Relaxed structures from a DFT study of gaseous Ir(C5Me5)(CO)2; name: dicarbonyl(pentamethylcyclopentadienyl)iridium

They can include metastable forms and fragments. An ion may have rearranged or come apart. Learned potentials proposed many of the starting structures.

The neutral form of Ir(C5Me5)(CO)2 (12 C, 15 H, 1 Ir and 2 O atoms, singlet), relaxed in ωB97X-D3(BJ):
30
pbc="F F F"
Ir -0.056 1.367 -0.418
C 1.086 -1.268 -2.231
C 0.511 -0.779 -0.934
C 1.24 -0.395 0.224
C 2.732 -0.402 0.385
C 0.278 -0.06 1.26
C 0.625 0.312 2.674
C -1.045 -0.305 0.759
C -2.324 -0.236 1.54
C -0.904 -0.683 -0.619
C -2.023 -1.084 -1.538
H 0.445 -0.996 -3.082
H 2.081 -0.838 -2.413
H 1.185 -2.367 -2.223
H 3.076 -1.373 0.78
H 3.237 -0.227 -0.575
H 3.062 0.38 1.083
H 0.769 -0.593 3.288
H 1.554 0.898 2.718
H -0.171 0.913 3.134
H -3.171 0.036 0.895
H -2.55 -1.21 2.006
H -2.262 0.515 2.34
H -2.953 -0.555 -1.288
H -2.217 -2.167 -1.464
H -1.782 -0.858 -2.587
C -0.765 2.261 -1.887
O -1.221 2.781 -2.807
C 0.579 2.977 0.263
O 0.982 3.956 0.716

The cation of Ir(C5Me5)(CO)2 (12 C, 15 H, 1 Ir and 2 O atoms, charge +1, doublet), relaxed in ωB97X-D3(BJ):
30
pbc="F F F"
Ir -0.127 1.344 -0.365
C 1.058 -1.149 -2.241
C 0.467 -0.721 -0.936
C 1.203 -0.332 0.238
C 2.692 -0.286 0.366
C 0.248 -0.056 1.292
C 0.585 0.29 2.713
C -1.072 -0.337 0.784
C -2.347 -0.261 1.558
C -0.944 -0.685 -0.609
C -2.065 -1.11 -1.513
H 0.377 -0.951 -3.079
H 2.011 -0.641 -2.438
H 1.251 -2.234 -2.215
H 3.062 -1.277 0.675
H 3.171 -0.029 -0.588
H 3.012 0.441 1.123
H 0.702 -0.633 3.302
H 1.526 0.853 2.78
H -0.207 0.891 3.18
H -3.197 -0.003 0.913
H -2.556 -1.244 2.013
H -2.285 0.478 2.369
H -2.998 -0.583 -1.272
H -2.245 -2.19 -1.397
H -1.827 -0.92 -2.568
C -0.677 2.133 -2.034
O -0.999 2.532 -3.046
C 0.796 2.903 0.288
O 1.384 3.778 0.708

The anion of Ir(C5Me5)(CO)2 (12 C, 15 H, 1 Ir and 2 O atoms, charge -1, doublet), relaxed in ωB97X-D3(BJ):
30
pbc="F F F"
Ir 0.011 1.543 -0.421
C 1.062 -1.356 -2.199
C 0.487 -0.886 -0.893
C 1.216 -0.422 0.247
C 2.71 -0.397 0.402
C 0.262 -0.09 1.269
C 0.593 0.329 2.674
C -1.053 -0.342 0.75
C -2.339 -0.207 1.518
C -0.905 -0.872 -0.57
C -2.003 -1.196 -1.54
H 0.447 -1.015 -3.047
H 2.077 -0.96 -2.354
H 1.12 -2.46 -2.249
H 3.093 -1.341 0.836
H 3.208 -0.246 -0.567
H 3.027 0.426 1.06
H 0.738 -0.544 3.339
H 1.514 0.931 2.701
H -0.21 0.949 3.101
H -3.182 0.021 0.849
H -2.587 -1.132 2.072
H -2.278 0.614 2.248
H -2.982 -1.248 -1.039
H -1.833 -2.166 -2.038
H -2.074 -0.422 -2.327
C -0.75 2.276 -1.942
O -1.11 3.009 -2.791
C 0.684 3.071 0.288
O 1.056 4.134 0.622
